Relaxed point defects in LiCuMgGeS4 (I-4)

Each is one defect in a periodic cell, named by the atoms that it adds and removes. Nearby atoms may have rearranged, and its site needn't be the most stable one. Unless it was free, the lattice is the bulk crystal's, which may come from another functional.

S in place of one Cu atom (Cu5Ge6Li6Mg6S25, charge +1), relaxed in r2SCAN:
48
Lattice="2.7268 -8.1802 -5.3401 2.7268 8.1802 -5.3401 8.1802 -2.7268 5.3401" pbc="T T T"
Mg 5.496 -2.666 -8.106
S 3.982 1.42 -6.974
S 6.93 -1.19 -6.822
S 4.062 -4.12 -6.687
Li 8.155 -2.703 -5.496
Li 2.786 -2.585 -5.353
Li 8.162 2.539 -5.386
Cu 5.404 -5.321 -5.302
Cu 5.458 5.392 -5.346
S 4.925 0.093 -4.627
S 4.275 -6.931 -4.17
S 9.67 -1.446 -4.198
S 12.131 -4.046 -4.108
S 4.211 3.97 -4.064
S 6.713 -3.975 -4.002
S 6.506 1.2 -3.825
S 4.1 -1.427 -3.432
Mg 2.799 -5.441 -2.92
Ge 5.514 -8.218 -2.797
Ge 10.931 -2.686 -2.818
Mg 8.269 -5.431 -2.691
Ge 10.891 2.663 -2.718
Mg 8.297 -0.234 -2.647
Ge 5.347 2.807 -2.57
Ge 5.607 -2.883 -2.445
Mg 2.527 0.164 -2.271
S 6.793 -6.949 -1.453
S 9.627 -9.372 -1.371
S 9.672 -3.874 -1.38
S 9.54 1.439 -1.412
S 6.812 3.965 -1.395
S 4.132 -4.078 -1.304
S 1.201 -1.61 -1.252
S 6.841 -1.548 -1.193
S 4.166 1.594 -1.158
Cu 8.196 -8.127 -0.068
Li 10.884 -0.056 -0.071
Cu 8.195 2.715 -0.065
Li 5.512 0.021 0.003
Li 10.843 5.449 -0.039
Cu 8.28 -2.772 0.098
S 9.444 -6.684 1.205
S 4.018 -1.338 1.198
S 6.933 -4.224 1.271
S 6.996 1.322 1.291
S 9.464 -1.306 1.407
Mg 5.513 -2.698 2.587
Ge 8.212 0.061 2.668

S in place of one Mg atom (Cu6Ge6Li6Mg5S25, charge -2), loosely relaxed in r2SCAN:
48
Lattice="2.7268 -8.1802 -5.3401 2.7268 8.1802 -5.3401 8.1802 -2.7268 5.3401" pbc="T T T"
Li 5.413 0.093 -10.56
Mg 5.502 -2.733 -8.093
S 4.15 -4.263 -6.759
S 6.891 -1.266 -6.71
S 4.032 1.155 -6.623
Cu 10.741 -0.175 -5.398
Li 2.775 2.681 -5.39
Cu 5.517 -5.499 -5.334
Li 8.14 -2.742 -5.318
Cu 5.447 -0.057 -5.345
Li 2.892 -3.007 -5.147
S 4.282 4.007 -4.06
S 4.276 -6.886 -4.036
S 6.71 -4.056 -3.97
S 12.116 -4.052 -3.996
S 4.274 -1.459 -3.96
S 9.669 -1.515 -3.956
S 6.721 1.381 -4.032
S 2.351 -4.846 -3.72
Ge 5.431 -8.176 -2.754
Mg 2.738 -0.05 -2.668
Mg 8.246 0.011 -2.685
Ge 5.482 2.69 -2.704
Mg 8.172 -5.481 -2.612
Ge 5.476 -2.766 -2.571
Ge 10.767 2.869 -2.612
Mg 8.096 5.505 -2.595
Ge 10.936 -2.779 -2.542
S 6.71 -6.996 -1.35
S 4.185 1.464 -1.352
S 9.603 -9.411 -1.328
S 1.273 -1.457 -1.268
S 6.868 -1.472 -1.336
S 9.569 1.515 -1.264
S 6.73 3.929 -1.299
S 9.637 -4.08 -1.246
S 4.256 -3.928 -1.226
Li 5.463 -5.459 -0.009
Cu 8.2 -2.778 0.007
Cu 2.783 -2.702 -0.039
Li 5.494 -0.05 -0.023
Cu 8.128 2.715 0.06
S 8.926 -6.481 1.032
S 3.99 -1.324 1.314
S 9.435 -1.338 1.322
S 6.803 -4.024 1.366
S 6.927 1.27 1.363
Ge 8.212 -0.027 2.67

S in place of one Mg atom (Cu6Ge6Li6Mg5S25, charge -1, atomic moments summing to 0.7 μB), loosely relaxed in r2SCAN:
48
Lattice="2.7268 -8.1802 -5.3401 2.7268 8.1802 -5.3401 8.1802 -2.7268 5.3401" pbc="T T T"
Li 5.459 0.039 -10.568
Mg 5.498 -2.74 -8.06
S 4.135 -4.289 -6.735
S 6.904 -1.276 -6.681
S 4.04 1.153 -6.637
Cu 10.852 -0.068 -5.363
Cu 5.458 -0.046 -5.362
Li 2.781 2.665 -5.38
Li 8.125 2.711 -5.393
Cu 5.503 -5.532 -5.322
Li 2.899 -2.925 -5.251
Li 8.186 -2.734 -5.308
S 4.266 -6.88 -3.982
S 12.123 -4.066 -3.994
S 6.707 -4.05 -4.005
S 9.71 -1.467 -3.964
S 4.261 -1.44 -3.994
S 6.708 1.379 -4.022
S 4.267 4.002 -4.046
S 2.401 -4.751 -3.482
Ge 5.433 -8.199 -2.722
Mg 8.172 -5.476 -2.651
Mg 2.726 -0.04 -2.684
Mg 8.207 -0.02 -2.685
Ge 5.472 2.688 -2.691
Ge 10.946 -2.773 -2.565
Ge 5.485 -2.74 -2.638
Ge 10.694 2.857 -2.579
Mg 8.097 5.504 -2.597
S 9.62 -9.423 -1.299
S 6.738 -6.985 -1.34
S 9.625 -4.063 -1.281
S 4.187 -3.927 -1.339
S 1.259 -1.495 -1.307
S 6.832 -1.505 -1.327
S 4.174 1.451 -1.348
S 9.547 1.481 -1.262
S 6.736 3.924 -1.3
Cu 8.198 -2.789 -0.003
Cu 2.777 -2.743 -0.047
Li 5.478 -0.049 -0.02
Cu 8.124 2.712 0.065
S 9.029 -6.438 1.083
S 6.799 -4.052 1.346
S 3.972 -1.331 1.305
S 9.413 -1.345 1.313
S 6.929 1.254 1.356
Ge 8.207 -0.034 2.668

Li in place of one S atom (Cu6Ge6Li7Mg6S23, charge +1), relaxed in r2SCAN:
48
Lattice="2.7268 -8.1802 -5.3401 2.7268 8.1802 -5.3401 8.1802 -2.7268 5.3401" pbc="T T T"
Mg 5.565 -2.813 -7.884
S 3.961 -4.23 -6.66
S 3.856 1.319 -6.697
S 6.904 -1.11 -6.525
Cu 5.06 -0.253 -5.692
Cu 5.462 -5.463 -5.413
Li 8.191 -2.782 -5.319
Li 13.599 -2.709 -5.345
Cu 10.859 0 -5.303
Li 2.779 2.98 -5.135
Li 7.621 0.712 -4.639
S 4.183 -6.823 -4.014
S 12.228 -4.118 -3.963
S 6.608 -4.023 -4.038
S 4.134 -1.356 -4.032
S 9.652 -1.444 -3.966
S 4.345 4.089 -3.917
Ge 5.721 2.492 -2.873
Ge 5.411 -8.11 -2.689
Mg 8.141 -5.455 -2.735
Mg 2.663 -5.411 -2.702
Ge 10.942 -2.826 -2.747
Ge 5.381 -2.695 -2.729
Mg 2.669 0.095 -2.663
Ge 10.894 2.724 -2.623
Mg 8.061 5.461 -2.564
Mg 8.947 -0.801 -1.683
S 4.021 -3.859 -1.37
S 9.524 -3.917 -1.364
S 4.135 1.538 -1.419
S 9.547 -9.385 -1.309
S 6.633 -1.491 -1.305
S 1.277 -1.448 -1.332
S 9.55 1.525 -1.3
S 6.711 3.929 -1.296
S 6.683 -6.898 -1.243
Li 5.896 -4.827 -0.493
Li 10.834 -5.433 -0.025
Cu 8.039 -2.764 0.043
Cu 2.676 -2.629 0.045
Li 5.335 0.078 -0.041
Cu 8.156 2.789 0.025
S 9.332 -1.241 1.234
S 9.35 -6.723 1.314
S 6.901 1.328 1.296
S 6.881 -4.124 1.446
S 3.932 -1.235 1.376
Ge 8.092 0.033 2.66

Li in place of one S atom (Cu6Ge6Li7Mg6S23, charge +3), relaxed in r2SCAN:
48
Lattice="2.7268 -8.1802 -5.3401 2.7268 8.1802 -5.3401 8.1802 -2.7268 5.3401" pbc="T T T"
Mg 5.398 -2.617 -8.009
S 4.012 -4.144 -6.705
S 3.908 1.288 -6.727
S 6.952 -1.212 -6.638
Cu 5.107 -0.34 -5.805
Li 8.388 -2.789 -5.437
Cu 5.41 -5.346 -5.332
Li 2.851 2.885 -5.18
S 12.172 -3.97 -4.113
S 4.223 -6.809 -4.028
S 6.666 -3.905 -4.043
S 4.243 -1.304 -4.002
S 9.635 -1.335 -3.98
Li 7.036 -1.045 -3.995
S 4.302 4.222 -4.008
Ge 10.897 -2.767 -2.791
Mg 2.607 0.09 -2.787
Ge 5.477 -8.078 -2.693
Mg 2.661 -5.421 -2.748
Mg 8.118 -5.392 -2.66
Ge 5.342 -2.761 -2.647
Ge 5.137 3.108 -2.351
Mg 9.028 -0.737 -1.643
S 9.555 -3.857 -1.366
S 1.305 -1.408 -1.378
S 6.658 -1.426 -1.4
S 6.913 3.867 -1.397
S 9.594 -9.332 -1.333
S 6.738 -6.894 -1.296
S 4.037 -3.939 -1.311
S 4.052 1.554 -1.329
S 9.686 1.556 -1.27
Li 5.51 -5.335 -0.09
Cu 8.161 -8.129 -0.002
Li 10.882 -5.358 -0.025
Cu 8.053 -2.689 -0.01
Cu 2.742 -2.533 -0.033
Li 5.458 0.097 -0.012
Cu 8.237 2.697 0.044
S 9.333 -1.17 1.2
S 9.402 -6.697 1.273
S 6.919 -4.132 1.332
S 3.975 -1.196 1.315
S 6.898 1.408 1.324
Ge 8.209 -5.425 2.648
Mg 5.495 -2.604 2.605
Ge 8.113 0.107 2.655
Li 8.215 -2.628 5.269

Li in place of one S atom (Cu6Ge6Li7Mg6S23, charge -1), loosely relaxed in r2SCAN:
48
Lattice="2.7268 -8.1802 -5.3401 2.7268 8.1802 -5.3401 8.1802 -2.7268 5.3401" pbc="T T T"
Mg 5.392 -2.77 -8.112
Ge 8.135 -0.049 -8.079
S 6.9 -1.357 -6.765
S 3.97 -4.235 -6.703
S 4.587 1.585 -6.389
Cu 5.354 -0.309 -5.638
Cu 5.369 -5.442 -5.376
Cu 10.839 0.039 -5.367
Li 13.497 -2.862 -5.267
Li 8.142 -2.692 -5.295
Li 2.881 2.699 -5.261
Cu 5.452 5.371 -5.284
Li 6.111 2.701 -5.067
S 4.197 -6.96 -4.122
S 6.583 -3.995 -4.1
S 4.188 -1.321 -4.052
S 9.444 -1.236 -4.106
S 12.024 -3.984 -3.835
S 4.359 3.95 -3.831
Mg 8.149 -5.592 -2.982
Mg 2.836 -5.399 -2.806
Ge 5.472 -2.615 -2.755
Mg 8.135 0.133 -2.668
Mg 2.719 0.019 -2.569
Ge 10.903 2.693 -2.615
Ge 5.726 2.454 -2.539
Ge 10.657 -2.564 -2.373
Mg 8.06 5.419 -2.422
S 6.74 -6.97 -1.483
S 4.223 -3.886 -1.391
S 6.754 -1.429 -1.355
S 9.099 -4.226 -1.307
S 1.314 -1.545 -1.269
S 9.625 1.464 -1.255
S 9.581 -9.419 -1.249
S 4.135 1.467 -1.216
S 6.708 3.913 -1.087
Li 6.445 -4.76 -0.723
Li 10.749 -5.399 -0.116
Li 5.383 -0.093 0.022
Cu 8.032 -2.762 0.107
Cu 8.267 2.745 0.105
S 7.007 1.151 1.215
S 9.371 -6.743 1.319
S 9.407 -1.399 1.335
S 3.98 -1.397 1.372
S 6.789 -4.175 1.526
Ge 8.154 -0.088 2.674

Li in place of one S atom (Cu6Ge6Li7Mg6S23, charge -3), relaxed in r2SCAN:
48
Lattice="2.7268 -8.1802 -5.3401 2.7268 8.1802 -5.3401 8.1802 -2.7268 5.3401" pbc="T T T"
Mg 5.542 -2.941 -8.039
S 6.958 -1.295 -6.881
S 3.816 1.331 -6.937
S 4.006 -4.203 -6.577
Cu 5.1 -0.347 -6.238
Li 2.793 8.009 -5.381
Li 2.896 -2.407 -5.266
Cu 5.496 -5.282 -5.222
Li 8.588 2.056 -5.207
Cu 5.513 4.998 -5.214
Li 8.286 -2.258 -5.11
Li 5.447 1.827 -4.967
S 8.919 -0.153 -4.318
S 4.241 -6.904 -4.137
S 6.723 -3.742 -4.089
S 4.46 -0.806 -4.137
S 12.346 -4.132 -3.91
S 4.27 3.632 -3.768
Ge 10.608 -2.702 -3.059
Mg 8.247 -5.244 -2.965
Ge 5.533 -8.227 -2.878
Mg 2.831 -5.516 -2.639
Ge 5.235 -2.636 -2.6
Mg 8.199 5.343 -2.603
Mg 2.881 0.07 -2.529
Mg 7.912 0.37 -2.326
Ge 5.796 2.451 -2.342
S 6.989 -6.943 -1.814
S 9.574 -4.023 -1.343
S 1.569 -1.672 -1.269
S 9.551 -9.441 -1.232
S 6.811 -1.458 -1.223
S 9.746 1.554 -1.162
S 6.761 4.117 -1.059
S 4.192 1.492 -1.007
S 4.11 -4.84 -0.758
Cu 8.198 -7.998 -0.029
Cu 8.182 -2.815 0.033
Li 10.834 -0.162 0.084
Li 5.489 -0.117 0.145
Cu 8.275 2.84 0.067
S 9.609 -6.704 1.314
S 3.976 -1.549 1.251
S 7.069 1.272 1.289
S 6.995 -4.284 1.428
S 9.367 -1.429 1.517
Ge 8.334 -5.522 2.73
Ge 8.161 -0.009 2.77

Li in place of one S atom (Cu6Ge6Li7Mg6S23, charge -2, atomic moments summing to 0.7 μB), loosely relaxed in r2SCAN:
48
Lattice="2.7268 -8.1802 -5.3401 2.7268 8.1802 -5.3401 8.1802 -2.7268 5.3401" pbc="T T T"
Mg 5.5 -2.924 -8.099
S 6.958 -1.354 -6.917
S 4.037 1.262 -6.721
S 4.015 -4.225 -6.609
Cu 5.253 -0.416 -5.899
Li 2.783 -2.572 -5.301
Li 8.641 2.224 -5.317
Cu 5.508 5.042 -5.26
Cu 5.493 -5.318 -5.247
Li 2.702 2.542 -5.218
Li 8.27 -2.191 -5.098
Li 5.62 2.156 -5.066
S 8.684 0.014 -4.426
S 4.229 -6.929 -4.171
S 6.748 -3.797 -4.107
S 4.317 -1.149 -4.033
S 12.279 -4.075 -3.903
S 4.322 3.685 -3.807
Mg 8.335 -5.281 -3.006
Ge 5.512 -8.239 -2.889
Ge 10.713 -2.604 -2.924
Mg 2.793 -5.54 -2.731
Ge 5.418 -2.717 -2.573
Ge 11.007 2.635 -2.59
Mg 2.849 0.013 -2.482
Mg 8.171 5.355 -2.55
Ge 5.791 2.47 -2.35
Mg 7.901 0.383 -2.311
S 6.969 -6.917 -1.872
S 9.595 -4.012 -1.359
S 1.495 -1.677 -1.252
S 9.518 -9.424 -1.208
S 6.831 -1.489 -1.189
S 4.219 -4.505 -1.064
S 9.736 1.509 -1.127
S 4.197 1.476 -1.041
S 6.737 4.101 -1.017
Cu 8.051 -8.01 -0.06
Li 10.918 5.292 -0.054
Cu 8.214 -2.84 0.061
Cu 8.268 2.833 0.082
Li 5.475 -0.121 0.15
S 9.481 -6.778 1.313
S 3.984 -1.545 1.263
S 7.098 1.217 1.271
S 6.968 -4.263 1.459
S 9.395 -1.46 1.529
Ge 8.163 -0.054 2.773

Li in place of one Ge atom (Cu6Ge5Li7Mg6S24, charge -3), relaxed in r2SCAN:
48
Lattice="2.7268 -8.1802 -5.3401 2.7268 8.1802 -5.3401 8.1802 -2.7268 5.3401" pbc="T T T"
Mg 5.554 -2.837 -8.063
Ge 8.179 -0.036 -7.995
Mg 5.426 2.733 -7.815
S 4.017 -4.241 -6.66
S 6.886 -1.276 -6.674
S 3.976 1.189 -6.57
Li 8.19 2.657 -5.353
Li 2.745 -8.175 -5.318
Cu 5.416 -5.524 -5.318
Li 8.252 -2.725 -5.348
Cu 5.508 -0.011 -5.331
Cu 5.359 5.491 -5.338
S 6.639 -4.018 -4.058
S 6.774 1.388 -4.127
S 4.143 4.049 -4.126
S 4.21 -1.431 -4.033
S 9.703 -1.39 -3.974
S 4.156 -6.85 -3.883
S 12.203 -4.032 -3.933
Mg 8.186 -5.471 -2.84
Mg 8.117 0.087 -2.764
Ge 5.451 -2.711 -2.676
Ge 10.923 -2.73 -2.664
Li 5.457 2.712 -2.672
Mg 2.811 0.082 -2.634
Mg 8.095 5.368 -2.601
S 6.835 -6.946 -1.396
S 9.559 -3.998 -1.386
S 6.784 -1.479 -1.352
S 1.297 -1.438 -1.401
S 9.572 1.526 -1.362
S 9.604 -9.432 -1.348
S 4.166 -3.893 -1.272
S 4.082 1.419 -1.228
S 6.795 4.033 -1.222
Cu 8.21 -8.178 -0.003
Li 10.885 -5.469 -0.011
Cu 8.181 -2.733 -0.026
Li 5.392 0.002 -0.04
Li 10.87 0.084 0.011
Cu 8.215 2.818 0.009
S 6.943 -4.141 1.294
S 3.949 -1.322 1.336
S 9.416 -1.324 1.304
S 7.013 1.279 1.261
S 9.437 -6.782 1.381
Ge 8.157 -5.431 2.665
Ge 8.193 -0.018 2.655

Li in place of one Ge atom (Cu6Ge5Li7Mg6S24, charge -2, atomic moments summing to 0.8 μB), relaxed in r2SCAN:
48
Lattice="2.7268 -8.1802 -5.3401 2.7268 8.1802 -5.3401 8.1802 -2.7268 5.3401" pbc="T T T"
Li 5.464 0.012 -10.651
Mg 5.547 -2.835 -8.047
Ge 8.187 -0.023 -7.993
Mg 5.422 2.737 -7.822
S 4.018 -4.24 -6.654
S 6.911 -1.289 -6.669
S 3.983 1.173 -6.582
Cu 5.53 -0.029 -5.35
Li 8.196 2.671 -5.36
Cu 5.402 -5.545 -5.325
Li 8.268 -2.74 -5.32
Cu 5.35 5.492 -5.337
S 6.638 -4.025 -4.054
S 6.775 1.371 -4.149
S 4.152 4.058 -4.132
S 4.21 -1.426 -4.03
S 9.709 -1.392 -3.973
S 4.15 -6.854 -3.879
S 12.186 -4.034 -3.941
Mg 8.177 -5.471 -2.809
Mg 8.113 0.068 -2.762
Ge 5.455 -2.708 -2.682
Ge 10.906 -2.737 -2.656
Li 5.49 2.704 -2.662
Mg 2.794 0.074 -2.637
Mg 8.132 5.4 -2.622
S 6.828 -6.953 -1.378
S 9.554 -3.997 -1.373
S 1.289 -1.444 -1.382
S 9.56 1.522 -1.36
S 9.611 -9.419 -1.344
S 4.168 -3.888 -1.282
S 6.771 -1.474 -1.349
S 4.071 1.453 -1.261
S 6.824 4.043 -1.252
Cu 8.215 -8.18 0
Li 10.877 -5.468 0
Cu 8.17 -2.724 -0.034
Li 5.385 0.021 -0.047
Li 10.873 0.059 0.013
Cu 8.21 2.812 -0.009
S 6.951 -4.142 1.295
S 3.948 -1.31 1.33
S 9.406 -1.323 1.304
S 7.002 1.284 1.272
S 9.425 -6.781 1.389
Ge 8.154 -5.431 2.665
Ge 8.196 -0.018 2.657

Cu in place of one S atom (Cu7Ge6Li6Mg6S23, charge +3), loosely relaxed in r2SCAN:
48
Lattice="2.7268 -8.1802 -5.3401 2.7268 8.1802 -5.3401 8.1802 -2.7268 5.3401" pbc="T T T"
Mg 5.589 -2.738 -8.04
S 4.079 -4.155 -6.715
S 6.975 -1.258 -6.654
S 4.065 1.262 -6.732
Cu 5.261 -0.279 -5.666
Li 2.825 2.853 -5.387
Cu 5.291 -5.387 -5.263
Li 8.257 -2.728 -5.307
S 12.272 -4.087 -4.059
S 9.843 -1.445 -4.107
S 4.349 4.015 -4.073
S 4.224 -6.931 -4.045
S 6.686 -4.023 -4.039
S 4.3 -1.249 -3.943
Mg 2.724 -5.432 -2.784
Ge 11.032 -2.778 -2.774
Ge 5.503 -8.175 -2.684
Ge 5.442 -2.797 -2.691
Mg 2.512 0.107 -2.717
Mg 8.197 -5.423 -2.638
Cu 5.406 0.29 -2.59
Ge 5.437 2.743 -2.621
Mg 8.768 -0.549 -2.177
S 9.669 -9.364 -1.401
S 4.114 -3.959 -1.352
S 9.593 -3.816 -1.394
S 1.307 -1.501 -1.383
S 6.617 -1.362 -1.377
S 9.624 1.563 -1.408
S 6.823 3.928 -1.366
S 6.782 -6.945 -1.334
S 4.003 1.565 -1.282
Cu 8.279 -8.139 -0.077
Li 5.528 -5.423 -0.078
Li 10.925 -5.31 -0.085
Cu 2.72 -2.69 -0.052
Cu 8.172 -2.591 -0.055
Cu 8.237 2.791 -0.044
Li 5.372 0.137 0.167
S 9.476 -6.689 1.219
S 6.98 -4.095 1.243
S 9.414 -1.145 1.189
S 3.96 -1.311 1.309
S 6.973 1.422 1.305
Ge 8.218 -5.434 2.557
Mg 5.503 -2.686 2.625
Ge 8.189 0.092 2.612
Li 8.192 -2.722 5.257

Cu in place of one S atom (Cu7Ge6Li6Mg6S23, charge -1), loosely relaxed in r2SCAN:
48
Lattice="2.7268 -8.1802 -5.3401 2.7268 8.1802 -5.3401 8.1802 -2.7268 5.3401" pbc="T T T"
Mg 5.377 -2.675 -7.993
S 6.877 -1.212 -6.693
S 4.005 -4.216 -6.64
S 4.273 1.395 -6.486
Li 8.11 -2.728 -5.37
Cu 5.417 -5.429 -5.316
Li 2.743 -2.614 -5.338
Cu 5.739 0.142 -5.281
Cu 5.426 5.268 -5.295
Cu 5.554 2.573 -4.969
S 9.472 -1.303 -4.15
S 4.219 -6.936 -4.066
S 6.651 -4.007 -4.019
S 12.114 -4.017 -3.988
S 4.362 -1.257 -4.017
S 4.22 3.997 -3.805
Mg 7.952 0.104 -2.891
Mg 8.22 -5.434 -2.761
Ge 5.468 -8.22 -2.722
Mg 2.788 -5.46 -2.715
Ge 5.49 -2.661 -2.654
Ge 10.893 2.672 -2.717
Ge 10.829 -2.553 -2.642
Mg 2.758 0.009 -2.606
Mg 8.16 5.4 -2.603
Ge 5.718 2.462 -2.549
S 6.819 -6.971 -1.457
S 1.33 -1.605 -1.353
S 9.512 1.449 -1.449
S 9.617 -9.441 -1.318
S 4.188 -4.002 -1.326
S 9.516 -3.991 -1.339
S 6.803 -1.424 -1.328
S 4.123 1.471 -1.214
S 6.762 4 -1.205
Li 5.497 -5.568 -0.118
Cu 8.17 -8.198 -0.038
Cu 8.162 -2.731 0.007
Li 5.428 -0.039 0.05
Li 10.889 0.072 0.029
Cu 8.24 2.744 -0.008
Li 10.892 5.343 -0.018
S 9.435 -6.775 1.279
S 6.892 -4.192 1.317
S 3.949 -1.401 1.316
S 6.995 1.271 1.293
S 9.423 -1.345 1.357
Ge 8.185 -0.018 2.678

Cu in place of one S atom (Cu7Ge6Li6Mg6S23, charge -3), loosely relaxed in r2SCAN:
48
Lattice="2.7268 -8.1802 -5.3401 2.7268 8.1802 -5.3401 8.1802 -2.7268 5.3401" pbc="T T T"
Mg 5.454 -2.789 -7.933
S 6.938 -1.165 -6.854
S 3.896 1.402 -6.76
S 3.958 -4.222 -6.605
Cu 5.293 -0.085 -5.873
Li 2.778 8.078 -5.375
Cu 5.518 -5.298 -5.313
Li 2.79 -2.521 -5.306
Li 8.345 -2.285 -5.284
Cu 5.416 5.124 -5.205
Li 8.426 1.983 -5.137
Cu 5.337 2.326 -5.029
S 8.952 -0.233 -4.333
S 6.826 -3.773 -4.243
S 4.241 -6.827 -4.122
S 4.342 -1.066 -4.134
S 12.309 -4.078 -3.936
S 4.166 3.816 -3.722
Mg 8.282 -5.246 -3.009
Ge 10.671 -2.63 -2.961
Ge 5.536 -8.145 -2.858
Ge 5.28 -2.803 -2.737
Mg 8.198 5.343 -2.69
Mg 2.858 -5.466 -2.586
Mg 2.833 0.012 -2.601
Ge 11.011 2.642 -2.628
Ge 5.75 2.402 -2.515
Mg 7.951 0.234 -2.332
S 6.955 -6.839 -1.768
S 9.569 -4.018 -1.363
S 9.526 -9.439 -1.291
S 1.491 -1.641 -1.293
S 6.727 -1.526 -1.278
S 9.683 1.558 -1.181
S 6.769 4.076 -1.205
S 4.145 1.46 -1.143
S 4.146 -4.656 -0.727
Cu 8.192 -7.999 -0.073
Cu 8.132 -2.828 -0.013
Li 5.448 -0.105 0.048
Li 10.812 -0.054 0.147
Cu 8.233 2.881 0.055
S 7.046 1.26 1.23
S 9.572 -6.755 1.337
S 3.95 -1.464 1.257
S 6.971 -4.327 1.37
S 9.345 -1.437 1.448
Ge 8.142 -0.023 2.711

Cu in place of one S atom (Cu7Ge6Li6Mg6S23, charge +2, atomic moments summing to 0.8 μB), loosely relaxed in r2SCAN:
48
Lattice="2.7268 -8.1802 -5.3401 2.7268 8.1802 -5.3401 8.1802 -2.7268 5.3401" pbc="T T T"
Mg 5.602 -2.76 -8.033
S 4.063 -4.16 -6.71
S 4.037 1.262 -6.704
S 6.967 -1.238 -6.649
Cu 5.268 -0.264 -5.639
Li 2.814 2.858 -5.354
Cu 5.34 -5.404 -5.308
Li 8.258 -2.734 -5.338
S 6.686 -4.018 -4.05
S 9.821 -1.442 -4.095
S 4.346 4.013 -4.051
S 4.216 -6.901 -4.036
S 12.253 -4.089 -4.029
S 4.281 -1.267 -3.937
Mg 2.709 -5.439 -2.753
Ge 11.013 -2.775 -2.754
Ge 5.597 2.652 -2.75
Ge 5.488 -8.162 -2.689
Mg 8.19 -5.433 -2.667
Ge 5.431 -2.808 -2.691
Mg 2.579 0.133 -2.66
Cu 5.564 0.287 -2.716
Mg 8.699 -0.457 -2.242
S 9.652 -9.366 -1.386
S 9.576 -3.84 -1.392
S 1.31 -1.481 -1.375
S 6.626 -1.382 -1.381
S 9.63 1.579 -1.386
S 6.8 3.967 -1.366
S 6.769 -6.929 -1.332
S 4.11 -3.966 -1.336
S 4.07 1.57 -1.317
Cu 8.264 -8.127 -0.067
Li 10.917 -5.323 -0.08
Li 5.483 -5.452 -0.037
Cu 2.715 -2.687 -0.036
Cu 8.178 -2.597 -0.05
Cu 8.209 2.797 -0.046
Li 5.358 0.134 0.101
S 9.466 -6.69 1.243
S 6.962 -4.093 1.248
S 9.415 -1.173 1.221
S 3.958 -1.293 1.309
S 6.966 1.395 1.289
Ge 8.215 -5.412 2.574
Mg 5.477 -2.69 2.647
Ge 8.179 0.082 2.619
Li 8.181 -2.722 5.284

Cu in place of one S atom (Cu7Ge6Li6Mg6S23, charge -2, atomic moments summing to 0.7 μB), loosely relaxed in r2SCAN:
48
Lattice="2.7268 -8.1802 -5.3401 2.7268 8.1802 -5.3401 8.1802 -2.7268 5.3401" pbc="T T T"
Mg 5.401 -2.774 -7.999
S 6.899 -1.209 -6.873
S 3.98 -4.233 -6.62
S 4.036 1.372 -6.618
Cu 5.398 -0.099 -5.671
Cu 5.52 -5.346 -5.329
Li 2.761 -2.59 -5.316
Li 8.246 -2.307 -5.264
Cu 5.46 5.138 -5.287
Li 8.419 2.031 -5.202
Li 2.667 2.678 -5.183
Cu 5.472 2.475 -5.092
S 8.879 -0.256 -4.36
S 4.239 -6.889 -4.171
S 6.761 -3.837 -4.161
S 4.326 -1.206 -4.048
S 12.232 -4.03 -3.943
S 4.205 3.88 -3.772
Mg 8.309 -5.29 -2.97
Ge 5.509 -8.189 -2.867
Ge 10.717 -2.55 -2.859
Mg 2.809 -5.527 -2.692
Ge 5.422 -2.747 -2.63
Mg 2.818 0.004 -2.574
Ge 5.738 2.48 -2.555
Ge 10.98 2.639 -2.638
Mg 8.181 5.348 -2.64
Mg 7.943 0.287 -2.352
S 6.919 -6.871 -1.783
S 9.581 -4.005 -1.357
S 9.523 -9.434 -1.28
S 1.451 -1.636 -1.308
S 6.775 -1.502 -1.22
S 4.182 1.473 -1.184
S 9.68 1.547 -1.174
S 6.728 4.07 -1.164
S 4.209 -4.462 -1.019
Cu 8.13 -8.02 -0.095
Li 10.919 5.329 -0.058
Cu 8.166 -2.846 0.029
Li 5.435 -0.08 0.079
Cu 8.215 2.86 0.051
S 7.052 1.242 1.244
S 9.505 -6.784 1.317
S 3.962 -1.48 1.255
S 6.93 -4.32 1.37
S 9.369 -1.437 1.449
Ge 8.149 -0.041 2.719

Cu in place of one Mg atom (Cu7Ge6Li6Mg5S24, charge -1), relaxed in r2SCAN:
48
Lattice="2.7268 -8.1802 -5.3401 2.7268 8.1802 -5.3401 8.1802 -2.7268 5.3401" pbc="T T T"
Mg 5.465 -2.714 -8.01
Cu 5.462 2.721 -7.999
S 4.041 -4.23 -6.678
S 6.881 -1.219 -6.664
S 4.12 1.293 -6.728
Cu 5.425 0.018 -5.358
Li 2.774 2.714 -5.388
Li 2.738 -8.131 -5.315
Cu 5.433 -5.481 -5.315
Li 2.71 -2.776 -5.301
Li 8.181 -2.72 -5.334
S 4.163 -6.797 -3.95
S 6.678 -4.033 -4.008
S 12.153 -4.03 -4.019
S 4.219 -1.422 -4.024
S 9.695 -1.424 -4.012
S 6.68 1.403 -3.998
S 4.233 4.038 -4.012
Ge 5.42 -8.129 -2.689
Mg 8.189 -5.428 -2.652
Ge 5.393 -2.772 -2.653
Ge 10.969 -2.688 -2.652
Mg 2.716 -0.022 -2.674
Mg 8.178 -0.032 -2.663
Ge 5.451 2.722 -2.67
Ge 10.938 2.667 -2.695
S 9.588 -9.403 -1.355
S 4.057 -4.019 -1.386
S 6.774 -6.944 -1.325
S 9.642 -3.943 -1.321
S 1.281 -1.5 -1.328
S 6.734 -1.526 -1.324
S 4.131 1.497 -1.328
S 9.59 1.485 -1.327
S 6.765 3.965 -1.337
Cu 8.203 -8.142 0.015
Li 5.403 -5.452 -0.048
Cu 2.747 -2.732 -0.027
Cu 8.181 -2.739 -0.005
Li 5.445 -0.004 -0.004
Cu 8.186 2.739 -0.007
S 6.96 -4.188 1.306
S 3.934 -1.289 1.317
S 9.418 -1.305 1.31
S 6.95 1.318 1.322
S 9.479 -6.845 1.397
Mg 5.458 -2.73 2.622
Ge 8.185 0.001 2.657
